Relaxed crystal structures

PbP2O6 (P21/c), relaxed in r2SCAN:
{"group": "P2_1/c", "cell": {"a": 7.317, "b": 8.028, "c": 17.418, "beta": 91.26}, "sites": [["Pb", "4e", 0.0191, 0.1457, 0.3242], ["Pb", "4e", 0.4749, 0.6207, 0.1033], ["P", "4e", 0.1378, 0.1972, 0.5409], ["P", "4e", 0.2359, 0.0168, 0.1418], ["P", "4e", 0.2504, 0.716, 0.9107], ["P", "4e", 0.3706, 0.5151, 0.3079], ["O", "4e", 0.0725, 0.7499, 0.9592], ["O", "4e", 0.0768, 0.0564, 0.1903], ["O", "4e", 0.1709, 0.0581, 0.5971], ["O", "4e", 0.1894, 0.1713, 0.4597], ["O", "4e", 0.2141, 0.6038, 0.8435], ["O", "4e", 0.2504, 0.6574, 0.6121], ["O", "4e", 0.2405, 0.137, 0.0687], ["O", "4e", 0.2917, 0.5985, 0.3834], ["O", "4e", 0.2965, 0.5946, 0.2365], ["O", "4e", 0.3484, 0.1681, 0.818], ["O", "4e", 0.402, 0.6645, 0.9647], ["O", "4e", 0.4178, 0.0685, 0.1881]]}

PbP2O7 (P212121), relaxed in r2SCAN:
{"group": "P2_12_12_1", "cell": {"a": 8.19, "b": 8.157, "c": 8.411}, "sites": [["Pb", "4a", -0.0038, 0.0106, -0.0335], ["P", "4a", 0.401, 0.3987, 0.4239], ["P", "4a", 0.6009, 0.5991, 0.6321], ["O", "4a", 0.5585, 0.4373, 0.5319], ["O", "4a", 0.2567, 0.4531, 0.5235], ["O", "4a", 0.4039, 0.2166, 0.3914], ["O", "4a", 0.4126, 0.4974, 0.2732], ["O", "4a", 0.7853, 0.6071, 0.6405], ["O", "4a", 0.5233, 0.7406, 0.5419], ["O", "4a", 0.5231, 0.5831, 0.7953]]}

PbBPO5 (P3121), relaxed in r2SCAN:
{"group": "P3_121", "cell": {"a": 6.929, "c": 6.875}, "sites": [["Pb", "3a", 0.6104, 0, "1/3"], ["B", "3a", 0.0981, 0, "1/3"], ["P", "3b", 0.5992, 0, "5/6"], ["O", "3b", 0.0436, 0, "5/6"], ["O", "6c", 0.3328, 0.1856, 0.3729], ["O", "6c", 0.5824, 0.4443, 0.6435]]}

Pb2Si5O12 (I-4), relaxed in r2SCAN:
{"group": "I-4", "cell": {"a": 9.547, "c": 13.361}, "sites": [["Pb", "8g", 0.0582, 0.167, 0.5892], ["Si", "8g", 0.0224, 0.228, 0.1186], ["Si", "8g", 0.0241, 0.2266, 0.883], ["Si", "2c", 0, 0.5, 0.25], ["Si", "2d", 0, 0.5, 0.75], ["O", "8g", 0.0502, 0.1443, 0.4224], ["O", "8g", 0.0425, 0.3685, 0.1812], ["O", "8g", 0.0391, 0.3682, 0.8195], ["O", "8g", 0.0283, 0.2651, 0.0005], ["O", "8g", 0.1496, 0.1216, 0.1443], ["O", "8g", 0.1532, 0.1247, 0.8548]]}

Pb2Si3O8 (I-43m), relaxed in r2SCAN:
{"group": "I-43m", "cell": {"a": 9.054}, "sites": [["Pb", "8c", 0.1312, 0.1312, 0.1312], ["Si", "12d", 0.25, 0.5, 0], ["O", "8c", 0.884, 0.884, 0.884], ["O", "24g", 0.1441, 0.1441, 0.4944]]}

Pb4B5P5O24 (C2), relaxed in r2SCAN:
{"group": "I2", "cell": {"a": 8.746, "b": 12.364, "c": 8.717, "beta": 90.93}, "sites": [["Pb", "4c", 0.1748, 0.595, 0.0806], ["Pb", "4c", 0.9228, 0.4044, 0.1726], ["B", "4c", 0.2293, 0.1171, 0.025], ["B", "4c", 0.9841, 0.8833, 0.2317], ["B", "2b", 0.5, 0.7504, 0], ["P", "4c", 0.2259, 0.8863, 0.0349], ["P", "4c", 0.9747, 0.1142, 0.2257], ["P", "2b", 0.5, 0.2504, 0], ["O", "4c", 0.155, 0.4153, 0.0702], ["O", "4c", 0.9336, 0.5843, 0.1529], ["O", "4c", 0.365, 0.1818, 0.0517], ["O", "4c", 0.3711, 0.8192, 0.0428], ["O", "4c", 0.9544, 0.1826, 0.3692], ["O", "4c", 0.9453, 0.82, 0.3647], ["O", "4c", 0.1745, 0.125, 0.8672], ["O", "4c", 0.1454, 0.8737, 0.8799], ["O", "4c", 0.1084, 0.1556, 0.1305], ["O", "4c", 0.1235, 0.8439, 0.1627], ["O", "4c", 0.2709, 0.0043, 0.0649], ["O", "4c", -0.0003, 0.9975, 0.2787]]}

Pb4B5P5O24 (R3), relaxed in r2SCAN:
{"group": "R3", "cell": {"a": 8.586, "c": 21.871}, "sites": [["Pb", "3a", 0, 0, 0], ["Pb", "9b", 0.0103, 0.7792, 0.8774], ["B", "3a", 0, 0, 0.1566], ["B", "3a", 0, 0, 0.518], ["B", "9b", 0.0226, 0.5427, 0.0334], ["P", "3a", 0, 0, 0.2929], ["P", "3a", 0, 0, 0.6541], ["P", "9b", 0.144, 0.3618, 0.109], ["O", "3a", 0, 0, 0.2237], ["O", "3a", 0, 0, 0.5842], ["O", "3a", 0, 0, 0.826], ["O", "9b", 0.0252, 0.1727, 0.1345], ["O", "9b", 0.028, 0.3019, 0.3948], ["O", "9b", 0.0448, 0.8584, 0.3153], ["O", "9b", 0.0648, 0.6859, 0.0802], ["O", "9b", 0.1391, 0.4631, 0.6019], ["O", "9b", 0.173, 0.0266, 0.4956], ["O", "9b", 0.1779, 0.1537, 0.6777]]}
